Relaxed structures from a DFT study of N on O's site in amorphous InGaZnO4

They can include metastable forms and reference structures, such as a clean host or a free molecule. Learned potentials proposed many of the starting structures, and made any amorphous part.

A periodic cell (Ga24In24NO95Zn24, charge +1), relaxed in r2SCAN:
168
Lattice="12.9342 0 0 0 12.9342 0 0 0 12.9342" pbc="T T T"
O 1.14 1.345 0.016
O 0.527 11.242 0.101
In 10.308 11.919 0.147
O 12.086 3.251 0.232
O 11.474 8.631 0.192
O 1.968 4.38 0.285
O 5.827 10.267 0.441
In 10.235 4.105 0.612
O 8.232 5.229 0.761
O 8.845 2.559 0.901
Zn 3.815 3.767 0.876
O 0.932 6.997 0.937
O 10.786 6.142 0.959
Zn 7.109 3.616 1.082
Zn 7.221 11.471 1.204
O 2.838 9.592 1.26
O 10.98 0.382 1.446
Zn 2.181 1.295 1.623
Ga 1.642 10.965 1.566
Zn 12.155 1.959 1.66
O 4.721 7.571 1.719
O 8.832 8.249 1.743
Ga 10.601 8.952 1.792
O 2.838 12.384 1.825
O 7.671 0.153 1.948
In 2.529 7.633 2.001
Ga 8.845 6.388 2.056
Zn 12.4 6.407 2.053
In 4.759 9.729 2.137
O 10.411 10.716 2.259
O 5.669 3.917 2.355
O 3.044 2.806 2.538
In 9.363 1.35 2.644
O 10.724 3.017 2.702
O 0.453 0.969 2.784
Zn 11.93 12.227 2.871
In 5.252 5.875 2.994
O 11.715 8.065 3.019
O 6.891 10.305 2.955
O 0.467 10.918 2.98
O 12.919 4.993 3.248
O 3.069 5.891 3.164
O 7.239 6.547 3.197
Zn 4.861 2.478 3.336
O 5.095 0.544 3.356
Ga 3.6 12.416 3.482
Ga 6.852 0.029 3.628
In 1.85 4.184 3.561
O 9.743 5.865 3.632
Zn 7.483 8.468 3.598
O 2.278 8.62 3.812
O 4.114 10.686 3.903
O 10.376 12.923 4.087
O 7.799 1.462 4.233
N 7.237 11.153 4.164
In 11.266 4.244 4.287
In 0.309 9.248 4.252
In 9.611 10.903 4.352
Ga 0.886 1.093 4.541
O 2.656 0.392 4.786
Zn 7.994 5.583 4.809
In 10.704 7.518 4.832
O 9.008 8.819 4.787
O 0.958 2.861 4.958
Zn 2.262 6.723 5.018
O 5.386 5.909 5.147
O 6.149 8.745 5.145
O 0.39 7.293 5.235
Ga 3.23 9.543 5.241
O 11.48 9.837 5.153
O 5.073 2.777 5.304
O 12.785 0.092 5.664
O 2.733 4.768 5.67
Ga 6.103 10.689 5.738
O 8.216 3.948 5.772
O 11.084 2.818 5.86
O 10.998 5.646 5.943
Ga 4.549 4.483 5.958
O 3.433 7.854 6.038
In 10.76 0.664 6.131
In 7.158 2.174 6.054
O 1.591 10.091 6.051
O 5.906 12.666 6.15
In 4.146 0.941 6.228
Ga 5.209 7.522 6.168
O 9.978 11.519 6.434
O 7.935 6.547 6.489
Zn 7.934 8.473 6.472
O 4.41 10.341 6.505
Zn 1.051 11.947 6.614
Ga 9.692 3.55 6.829
In 1.468 3.432 6.888
In 12.635 6.526 7.014
O 10.909 8.037 7.045
Ga 11.138 9.965 6.997
O 9.007 1.74 7.109
O 7.244 10.136 7.24
O 2.799 12.529 7.461
O 3.318 2.441 7.56
O 5.361 4.624 7.631
Zn 9.669 6.533 7.587
O 5.994 1.772 7.834
Ga 1.233 9.43 7.808
Zn 8.707 11.269 7.843
O 0.557 4.908 7.949
O 12.727 10.704 7.874
O 0.696 1.82 7.992
O 5.632 7.646 7.979
Ga 3.767 11.071 8.086
Zn 6.255 12.813 8.186
O 9.732 4.683 8.314
O 0.729 7.793 8.29
In 6.928 6.017 8.398
O 11.007 0.501 8.508
Ga 4.864 3.068 8.471
Zn 2.232 0.99 8.736
O 8.384 7.622 8.727
O 10.213 10.26 8.743
O 2.607 9.919 8.918
Zn 9.163 1.229 9.008
O 5.295 11.367 9.024
O 7.994 12.587 9.038
In 6.193 9.355 9.085
Ga 12.348 1.598 9.269
In 11.642 11.644 9.542
Zn 0.43 4.448 9.801
O 11.798 3.219 9.901
Ga 10.102 4.007 10.034
In 9.56 8.69 10.013
Zn 0.164 7.522 10.092
O 0.122 0.097 10.225
O 4.516 3.267 10.215
O 8.96 2.616 10.258
O 7.047 5.203 10.266
O 3.014 0.672 10.411
O 11.242 7.536 10.459
O 7.716 9.808 10.486
O 1.526 3.102 10.756
O 4.901 9.36 10.82
O 0.588 5.906 11.047
O 0.779 9.123 11.032
In 2.822 9.188 11.015
In 7.902 11.824 11.004
Ga 3.187 2.365 11.099
Zn 5.85 4.164 11.328
O 11.186 10.846 11.436
O 10.05 5.081 11.533
O 9.32 0.2 11.669
In 1.596 12.646 11.703
Zn 7.977 5.981 11.768
O 9.068 7.667 11.847
Ga 4.922 10.973 11.785
O 3.103 11.148 11.832
O 6.03 12.441 11.765
Zn 8.514 1.937 12.005
Ga 10.759 6.91 12.149
O 3.129 7.281 12.123
Ga 12.539 9.82 12.226
O 6.677 2.668 12.316
O 6.484 7.32 12.308
Zn 5.495 1.197 12.388
Ga 0.797 3.116 12.459
Ga 1.693 6.053 12.465
In 7.648 8.907 12.737
O 3.852 2.048 12.802
O 4.882 5.05 12.83
Ga 4.83 6.871 12.776
O 8.528 10.78 12.897

A periodic cell (Ga24In24NO95Zn24, charge +1), relaxed in HSE06:
168
Lattice="12.9342 0 0 0 12.9342 0 0 0 12.9342" pbc="T T T"
O 1.15 1.351 0.011
O 0.542 11.241 0.101
In 10.296 11.939 0.11
O 12.081 3.242 0.237
O 11.469 8.655 0.203
O 1.957 4.392 0.269
O 5.829 10.281 0.466
In 10.236 4.112 0.594
O 8.241 5.236 0.762
O 8.855 2.57 0.896
Zn 3.793 3.771 0.86
O 10.802 6.133 0.943
O 0.953 6.985 0.946
Zn 7.11 3.629 1.075
O 2.833 9.587 1.276
Zn 7.275 11.432 1.256
O 10.957 0.359 1.443
Zn 2.152 1.29 1.641
Ga 1.639 10.96 1.572
Zn 12.122 1.95 1.667
O 4.707 7.569 1.733
O 8.838 8.241 1.737
Ga 10.602 8.952 1.807
O 2.822 12.384 1.839
O 7.679 0.142 1.972
In 2.527 7.632 2.016
Ga 8.826 6.39 2.066
Zn 12.408 6.394 2.051
In 4.749 9.721 2.127
O 10.385 10.698 2.302
O 5.668 3.932 2.36
O 3.029 2.817 2.537
In 9.352 1.346 2.644
O 10.704 3.006 2.711
O 0.434 0.971 2.792
Zn 11.905 12.201 2.866
In 5.244 5.874 3.004
O 11.711 8.05 3.028
O 6.899 10.307 2.989
O 0.451 10.893 2.97
O 3.065 5.889 3.173
O 7.226 6.549 3.203
Zn 4.849 2.486 3.333
O 12.915 4.97 3.255
O 5.1 0.545 3.354
Ga 3.613 12.411 3.476
Ga 6.852 0.027 3.646
In 1.849 4.186 3.576
O 9.731 5.866 3.63
Zn 7.484 8.463 3.628
O 2.271 8.624 3.813
O 4.112 10.675 3.876
O 10.359 12.916 4.094
O 7.794 1.462 4.24
N 7.237 11.146 4.169
In 11.248 4.246 4.276
In 0.305 9.236 4.252
In 9.606 10.897 4.37
Ga 0.891 1.091 4.54
O 2.664 0.386 4.773
Zn 7.999 5.579 4.819
In 10.701 7.523 4.832
O 9.012 8.815 4.808
O 1.001 2.847 4.97
Zn 2.279 6.723 5.03
O 5.368 5.918 5.149
O 0.41 7.292 5.238
O 6.162 8.746 5.17
Ga 3.228 9.545 5.229
O 11.488 9.824 5.157
O 5.074 2.782 5.305
O 12.788 0.108 5.67
O 2.738 4.766 5.677
Ga 6.113 10.687 5.749
O 11.079 2.814 5.835
O 8.226 3.937 5.78
O 11.008 5.66 5.918
Ga 4.55 4.485 5.961
O 3.447 7.868 6.034
In 10.762 0.66 6.114
In 7.165 2.18 6.052
O 1.593 10.084 6.051
O 5.889 12.677 6.145
In 4.141 0.943 6.206
Ga 5.214 7.528 6.177
O 9.993 11.507 6.438
O 7.908 6.533 6.503
Zn 7.939 8.466 6.5
O 4.406 10.356 6.478
Zn 1.037 11.932 6.606
Ga 9.7 3.524 6.827
In 1.481 3.429 6.891
In 12.641 6.523 6.996
O 10.908 8.026 7.037
Ga 11.145 9.949 6.998
O 9.022 1.72 7.094
O 7.245 10.143 7.252
O 2.791 12.529 7.444
O 3.335 2.429 7.543
O 5.349 4.636 7.635
Zn 9.668 6.498 7.564
O 6.029 1.792 7.829
Ga 1.238 9.421 7.801
O 0.564 4.91 7.926
O 12.731 10.693 7.873
Zn 8.726 11.258 7.855
O 0.71 1.843 8.011
O 5.643 7.676 7.989
Ga 3.756 11.072 8.058
Zn 6.262 12.824 8.173
O 9.776 4.656 8.301
O 0.702 7.797 8.281
In 6.908 6.04 8.411
O 11.02 0.497 8.518
Ga 4.874 3.066 8.455
Zn 2.241 0.979 8.725
O 8.413 7.595 8.714
O 10.231 10.249 8.753
O 2.615 9.911 8.903
Zn 9.168 1.216 9.002
O 5.281 11.375 8.988
O 7.992 12.577 9.039
In 6.17 9.393 9.09
Ga 12.359 1.595 9.275
In 11.654 11.642 9.531
Zn 0.452 4.449 9.785
O 11.816 3.215 9.909
Ga 10.125 3.999 10.03
In 9.554 8.675 9.995
Zn 0.161 7.536 10.095
O 0.127 0.087 10.221
O 8.984 2.613 10.249
O 4.512 3.245 10.195
O 7.016 5.231 10.268
O 2.993 0.673 10.415
O 11.244 7.567 10.488
O 7.72 9.809 10.466
O 1.527 3.108 10.765
O 4.896 9.39 10.824
O 0.623 5.918 11.021
O 0.788 9.13 11.043
In 2.823 9.206 11.008
In 7.873 11.818 10.999
Ga 3.179 2.363 11.092
Zn 5.82 4.167 11.316
O 11.213 10.885 11.44
O 10.048 5.082 11.523
O 9.274 0.192 11.667
O 6.014 12.439 11.75
In 1.589 12.65 11.707
Zn 7.969 5.989 11.768
O 9.061 7.673 11.834
Ga 4.911 10.977 11.824
O 3.096 11.152 11.84
Zn 8.509 1.953 11.996
O 3.137 7.297 12.112
Ga 10.747 6.923 12.156
Ga 12.541 9.83 12.228
O 6.676 2.683 12.311
O 6.48 7.342 12.341
Zn 5.5 1.208 12.373
Ga 0.792 3.119 12.462
Ga 1.703 6.066 12.453
In 7.663 8.906 12.736
O 3.859 2.062 12.783
O 4.87 5.064 12.825
Ga 4.825 6.879 12.781
O 8.534 10.772 12.889

A periodic cell (Ga24In24NO95Zn24, net moment 1 μB), relaxed in r2SCAN:
168
Lattice="12.9342 0 0 0 12.9342 0 0 0 12.9342" pbc="T T T"
O 1.095 1.39 0.059
O 0.444 11.282 0.117
O 12.072 3.262 0.207
O 2.006 4.388 0.249
O 11.563 8.6 0.231
In 10.152 11.841 0.249
In 7.742 8.754 0.297
O 5.256 11.18 0.513
In 10.215 4.085 0.579
O 8.235 5.246 0.779
O 8.829 2.55 0.928
Zn 3.839 3.767 0.889
O 0.948 6.929 0.912
O 10.848 6.074 0.973
Zn 7.111 3.634 1.098
O 2.682 9.524 1.127
Zn 7.027 11.448 1.179
O 10.978 0.353 1.438
Zn 2.173 1.306 1.644
Zn 12.162 1.923 1.6
O 4.61 7.505 1.622
Ga 1.577 10.947 1.551
O 2.747 12.381 1.81
O 9.072 8.121 1.883
Ga 10.77 8.906 1.86
In 4.653 9.736 1.856
In 2.488 7.593 2.019
O 7.865 12.895 1.982
Ga 8.884 6.294 2.146
Zn 12.453 6.309 2.055
O 6.737 9.57 2.069
O 10.429 10.669 2.243
O 5.66 3.93 2.361
O 3.073 2.797 2.551
In 9.409 1.352 2.659
O 10.761 3.009 2.685
O 0.439 0.974 2.798
Zn 11.949 12.236 2.862
In 5.258 5.904 2.969
O 0.429 10.876 2.986
O 11.819 7.979 3.088
O 3.085 5.888 3.229
O 7.25 6.536 3.218
O 5.165 0.521 3.293
Zn 4.909 2.46 3.346
O 0.038 4.947 3.298
Ga 3.67 12.383 3.38
Ga 6.931 0.017 3.589
In 1.907 4.159 3.629
Zn 7.43 8.538 3.557
O 9.749 5.775 3.705
O 4.167 10.644 3.739
O 2.297 8.645 3.777
O 7.77 1.544 4.148
O 10.41 12.918 4.106
In 11.286 4.214 4.295
In 0.341 9.22 4.299
In 9.663 10.901 4.38
Ga 0.927 1.052 4.538
N 7.444 11.357 4.493
O 2.706 0.343 4.708
O 9.008 8.82 4.737
In 10.669 7.486 4.847
Zn 7.915 5.563 4.868
O 1.057 2.804 5.008
Zn 2.344 6.723 5.064
Ga 3.294 9.586 5.135
O 5.43 5.926 5.151
O 6.199 8.81 5.156
O 11.497 9.821 5.164
O 5.07 2.766 5.324
O 0.504 7.291 5.299
O 12.805 0.087 5.669
O 2.781 4.77 5.719
O 8.13 3.927 5.838
Ga 6.177 10.757 5.822
O 11.066 2.801 5.854
O 11.042 5.629 5.949
Ga 4.603 4.491 5.971
O 3.516 7.927 5.996
O 1.637 10.08 6.027
In 7.136 2.072 6.067
In 10.778 0.637 6.156
In 4.088 0.924 6.199
Ga 5.275 7.553 6.167
O 5.928 12.832 6.238
Zn 7.944 8.513 6.408
O 4.411 10.498 6.376
O 7.961 6.598 6.513
O 10.011 11.492 6.48
Zn 1.005 11.899 6.634
Ga 9.652 3.514 6.815
In 1.522 3.421 6.929
In 12.654 6.502 7.014
O 10.911 8.017 7.021
Ga 11.155 9.941 7.018
O 9.015 1.691 7.076
O 7.252 10.112 7.286
O 2.738 12.535 7.449
O 3.367 2.406 7.59
Zn 9.699 6.519 7.64
O 5.35 4.671 7.66
Ga 1.262 9.383 7.77
O 12.762 10.679 7.88
Zn 8.726 11.219 7.91
O 0.7 1.826 8.017
O 6.156 1.884 7.999
O 0.59 4.898 7.958
O 5.661 7.68 7.992
Ga 3.731 11.073 8.008
O 9.726 4.634 8.302
O 0.708 7.778 8.307
Zn 6.226 12.918 8.33
In 6.944 6.032 8.428
O 11.001 0.492 8.502
Ga 4.902 3.093 8.499
Zn 2.232 0.981 8.754
O 2.675 9.832 8.844
O 10.264 10.202 8.757
O 8.488 7.427 8.894
O 5.239 11.388 8.945
Zn 9.134 1.236 8.992
O 8.015 12.59 9.03
In 6.122 9.397 9.131
Ga 12.323 1.603 9.265
In 11.611 11.624 9.569
Zn 0.397 4.454 9.802
O 11.777 3.223 9.896
Ga 10.076 4.002 10.038
Zn 0.128 7.549 10.111
In 9.518 8.706 10.113
O 0.056 0.107 10.242
O 4.479 3.326 10.226
O 8.973 2.585 10.289
O 7.021 5.217 10.304
O 7.774 9.885 10.252
O 2.973 0.716 10.442
O 11.22 7.56 10.521
O 1.494 3.113 10.755
O 4.892 9.513 10.906
O 0.555 5.912 11.041
O 0.753 9.171 11.001
In 2.809 9.208 11.008
In 7.849 11.797 10.999
Ga 3.165 2.408 11.106
Zn 5.853 4.152 11.345
O 5.947 12.638 11.321
O 10.019 5.09 11.529
O 11.098 10.823 11.468
Zn 7.966 6.063 11.747
O 2.935 11.213 11.65
Ga 4.761 11.257 11.654
In 1.498 12.704 11.726
O 9.242 0.153 11.756
Zn 8.486 1.902 12.03
O 3.144 7.25 11.977
O 9.077 7.707 11.986
Ga 10.77 6.909 12.201
Ga 12.511 9.849 12.214
Zn 5.468 1.219 12.312
O 6.673 2.675 12.35
O 6.473 7.432 12.317
Ga 1.722 6.053 12.41
Ga 0.79 3.156 12.462
Ga 4.825 6.867 12.719
O 3.838 2.061 12.802
O 4.902 5.054 12.83
O 8.353 10.715 12.86

A periodic cell (Ga24In24NO95Zn24, net moment 1 μB), relaxed in HSE06:
168
Lattice="12.9342 0 0 0 12.9342 0 0 0 12.9342" pbc="T T T"
O 1.113 1.39 0.047
O 0.47 11.274 0.12
O 12.07 3.25 0.215
O 1.992 4.399 0.24
O 11.56 8.617 0.24
In 10.143 11.838 0.234
In 7.75 8.749 0.31
O 5.259 11.165 0.537
In 10.22 4.093 0.558
O 8.247 5.248 0.783
O 8.845 2.562 0.92
Zn 3.817 3.769 0.872
O 0.972 6.925 0.927
O 10.866 6.066 0.956
Zn 7.114 3.641 1.087
O 2.7 9.525 1.163
Zn 7.042 11.436 1.19
O 10.956 0.334 1.438
Zn 12.129 1.919 1.614
O 4.606 7.495 1.639
Ga 1.586 10.942 1.562
Zn 2.147 1.299 1.658
O 2.739 12.383 1.835
O 9.076 8.103 1.874
Ga 10.767 8.904 1.87
In 4.663 9.728 1.872
In 2.496 7.596 2.034
O 7.842 12.904 2.002
Zn 12.46 6.304 2.053
O 6.74 9.556 2.071
Ga 8.869 6.287 2.159
O 10.411 10.659 2.252
O 5.656 3.938 2.357
O 3.054 2.808 2.55
In 9.396 1.346 2.652
O 10.743 2.994 2.701
O 0.423 0.977 2.807
Zn 11.937 12.222 2.857
In 5.252 5.896 2.978
O 0.42 10.857 2.978
O 11.81 7.973 3.097
O 3.082 5.884 3.233
O 7.241 6.525 3.226
O 5.163 0.525 3.309
Zn 4.89 2.469 3.341
O 0.03 4.929 3.301
Ga 3.676 12.38 3.389
Ga 6.926 0.029 3.612
In 1.901 4.164 3.634
Zn 7.428 8.525 3.561
O 9.742 5.775 3.708
O 4.16 10.639 3.738
O 2.285 8.643 3.784
O 10.399 12.908 4.11
O 7.775 1.548 4.16
In 11.272 4.213 4.287
In 0.335 9.214 4.299
In 9.666 10.898 4.391
Ga 0.93 1.058 4.54
N 7.451 11.364 4.508
O 2.71 0.349 4.707
O 9.016 8.818 4.729
In 10.669 7.487 4.846
Zn 7.924 5.566 4.884
O 1.087 2.801 5.014
Zn 2.351 6.725 5.071
Ga 3.285 9.584 5.135
O 5.415 5.934 5.152
O 6.207 8.811 5.164
O 11.502 9.82 5.167
O 5.073 2.779 5.32
O 0.51 7.296 5.303
O 12.807 0.106 5.676
O 2.781 4.768 5.72
O 11.063 2.799 5.836
O 8.147 3.927 5.849
Ga 6.176 10.755 5.83
O 11.055 5.641 5.929
Ga 4.598 4.498 5.971
O 3.524 7.931 5.992
O 1.633 10.076 6.029
In 10.778 0.633 6.142
In 7.145 2.094 6.062
In 4.091 0.934 6.183
Ga 5.277 7.56 6.169
O 5.907 12.83 6.226
Zn 7.947 8.516 6.395
O 4.41 10.49 6.368
O 7.938 6.6 6.53
O 10.019 11.483 6.486
Zn 0.997 11.893 6.627
Ga 9.666 3.498 6.818
In 1.528 3.421 6.928
In 12.656 6.501 6.999
O 10.893 8.015 7.008
Ga 11.157 9.934 7.019
O 9.026 1.683 7.065
O 7.257 10.114 7.283
O 2.739 12.534 7.434
O 3.376 2.403 7.57
Zn 9.689 6.497 7.63
O 5.343 4.679 7.659
Ga 1.256 9.383 7.769
O 0.6 4.904 7.937
O 12.759 10.676 7.879
Zn 8.736 11.206 7.925
O 0.714 1.848 8.033
O 6.162 1.89 7.969
O 5.663 7.706 7.996
Ga 3.724 11.073 7.989
O 9.775 4.614 8.295
O 0.67 7.791 8.297
Zn 6.242 12.916 8.298
In 6.918 6.059 8.445
O 11.015 0.489 8.508
Ga 4.907 3.091 8.48
Zn 2.243 0.973 8.739
O 2.671 9.834 8.834
O 10.279 10.195 8.77
O 8.502 7.389 8.909
O 5.237 11.392 8.912
Zn 9.144 1.225 8.984
O 8.015 12.586 9.032
In 6.11 9.427 9.126
Ga 12.335 1.599 9.269
In 11.617 11.623 9.565
Zn 0.422 4.456 9.788
O 11.798 3.219 9.905
Ga 10.101 3.995 10.036
Zn 0.122 7.561 10.114
In 9.508 8.691 10.098
O 0.061 0.096 10.237
O 4.483 3.293 10.206
O 7.783 9.893 10.217
O 9.004 2.577 10.283
O 6.989 5.24 10.306
O 2.952 0.713 10.441
O 11.217 7.586 10.546
O 1.5 3.122 10.766
O 4.886 9.532 10.892
O 0.59 5.925 11.018
O 0.764 9.169 11.016
In 2.812 9.218 10.994
In 7.832 11.788 10.993
Ga 3.159 2.401 11.098
Zn 5.826 4.152 11.335
O 5.942 12.615 11.343
O 10.018 5.089 11.52
O 11.129 10.859 11.48
Zn 7.957 6.074 11.741
O 2.931 11.211 11.657
Ga 4.753 11.247 11.692
In 1.494 12.701 11.724
O 9.204 0.136 11.769
Zn 8.494 1.909 12.022
O 3.151 7.27 11.98
O 9.067 7.717 11.979
Ga 10.756 6.925 12.21
Ga 12.519 9.854 12.22
Zn 5.481 1.231 12.295
O 6.681 2.685 12.339
O 6.468 7.448 12.346
Ga 1.728 6.066 12.405
Ga 0.788 3.153 12.466
Ga 4.822 6.872 12.729
O 3.851 2.073 12.78
O 4.887 5.062 12.821
O 8.349 10.704 12.854

A periodic cell (Ga24In24NO95Zn24, charge -1), relaxed in r2SCAN:
168
Lattice="12.9342 0 0 0 12.9342 0 0 0 12.9342" pbc="T T T"
O 1.101 1.398 0.047
O 0.439 11.297 0.104
O 12.057 3.254 0.196
O 2.005 4.389 0.235
O 11.574 8.614 0.211
In 7.74 8.729 0.22
In 10.126 11.843 0.255
O 5.246 11.265 0.522
In 10.213 4.116 0.59
O 8.238 5.273 0.795
O 8.831 2.576 0.909
Zn 3.839 3.766 0.892
O 10.912 6.075 0.918
O 0.958 6.926 0.89
Zn 7.115 3.649 1.091
O 2.642 9.525 1.102
Zn 7.046 11.395 1.245
O 10.962 0.361 1.435
Ga 1.561 10.965 1.546
Zn 2.164 1.321 1.644
Zn 12.138 1.926 1.6
O 4.581 7.49 1.577
O 9.072 8.135 1.838
Ga 10.767 8.911 1.841
In 4.619 9.751 1.78
O 2.736 12.395 1.787
O 6.678 9.48 1.925
O 7.86 12.916 1.946
Zn 12.466 6.309 2.045
In 2.48 7.593 2.013
Ga 8.797 6.341 2.185
O 10.429 10.676 2.221
O 5.662 3.952 2.355
In 9.375 1.361 2.648
O 3.086 2.802 2.551
O 10.745 3.02 2.678
O 0.432 0.99 2.782
Zn 11.897 12.212 2.862
In 5.252 5.93 2.972
O 0.42 10.891 2.983
O 11.825 7.982 3.064
O 3.08 5.893 3.233
O 5.184 0.511 3.309
Zn 4.96 2.447 3.329
O 0.04 4.944 3.296
O 7.217 6.594 3.252
Ga 3.688 12.385 3.345
In 1.913 4.157 3.634
Zn 7.379 8.748 3.567
Ga 6.968 12.87 3.615
O 9.731 5.787 3.688
O 4.113 10.623 3.665
O 2.283 8.625 3.778
O 7.735 1.549 4.112
O 10.394 12.922 4.097
In 11.263 4.231 4.28
In 0.332 9.232 4.29
N 7.396 11.217 4.347
In 9.541 10.931 4.392
Ga 0.922 1.042 4.519
O 2.692 0.32 4.677
O 8.998 8.787 4.74
In 10.67 7.505 4.832
Zn 7.884 5.575 4.874
O 1.088 2.787 5.011
Zn 2.331 6.747 5.061
Ga 3.31 9.602 5.106
O 11.473 9.802 5.146
O 5.399 5.927 5.158
O 6.17 8.77 5.179
O 5.047 2.78 5.312
O 0.486 7.305 5.298
O 12.8 0.093 5.662
O 2.757 4.788 5.725
O 11.054 2.809 5.835
O 8.105 3.915 5.819
Ga 6.247 10.774 5.755
O 11.033 5.646 5.928
In 7.115 2.036 6.049
Ga 4.58 4.489 5.97
O 3.491 7.958 6.015
O 1.647 10.095 6.005
In 10.771 0.636 6.135
In 4.06 0.931 6.156
Ga 5.244 7.543 6.189
O 4.444 10.565 6.3
O 5.922 12.926 6.257
Zn 7.915 8.49 6.381
O 7.941 6.577 6.534
O 10.028 11.495 6.481
Zn 0.998 11.902 6.625
Ga 9.625 3.498 6.794
In 1.52 3.425 6.931
In 12.639 6.513 7.013
O 10.913 8.012 7.037
Ga 11.155 9.939 7
O 9.011 1.675 7.053
O 7.252 10.093 7.282
O 2.728 12.539 7.432
O 3.376 2.403 7.583
Zn 9.689 6.505 7.627
O 5.313 4.687 7.662
Ga 1.282 9.383 7.742
O 0.564 4.897 7.949
O 12.768 10.669 7.865
Ga 3.755 11.081 7.947
Zn 8.717 11.218 7.88
O 0.706 1.832 8.02
O 5.639 7.677 8.015
O 6.226 1.935 8.057
Zn 6.22 0.018 8.332
O 9.731 4.613 8.282
O 0.739 7.777 8.291
In 6.926 6.025 8.432
O 11.001 0.496 8.495
Ga 4.912 3.094 8.499
Zn 2.245 0.981 8.744
O 10.262 10.202 8.744
O 2.705 9.837 8.804
O 8.496 7.381 8.918
O 5.241 11.398 8.918
Zn 9.118 1.228 8.973
O 8.013 12.574 9.02
In 6.122 9.414 9.121
Ga 12.321 1.602 9.259
In 11.605 11.625 9.553
Zn 0.386 4.454 9.796
O 11.773 3.22 9.897
Ga 10.064 3.99 10.023
Zn 0.147 7.563 10.093
In 9.527 8.7 10.083
O 0.057 0.104 10.229
O 4.455 3.345 10.218
O 8.972 2.567 10.278
O 7.03 5.168 10.284
O 7.774 9.868 10.26
O 2.971 0.724 10.438
O 11.238 7.561 10.497
O 1.486 3.117 10.751
O 4.903 9.539 10.915
O 0.563 5.921 11.021
O 0.759 9.195 10.976
In 2.819 9.223 10.977
In 7.843 11.792 10.995
Ga 3.16 2.414 11.108
Zn 5.847 4.136 11.337
O 5.944 12.657 11.282
O 9.993 5.085 11.508
O 11.094 10.835 11.455
O 2.933 11.222 11.638
O 9.237 0.151 11.746
Zn 7.996 6.039 11.702
Ga 4.761 11.286 11.658
In 1.496 12.712 11.719
O 3.15 7.252 11.929
O 9.095 7.695 11.948
Zn 8.488 1.902 12.027
Ga 10.796 6.919 12.182
O 6.475 7.39 12.245
Ga 12.512 9.866 12.194
Zn 5.475 1.206 12.334
O 6.67 2.671 12.354
Ga 1.734 6.054 12.388
Ga 0.778 3.16 12.458
Ga 4.826 6.854 12.686
O 3.842 2.061 12.799
O 4.885 5.041 12.808
O 8.338 10.711 12.849
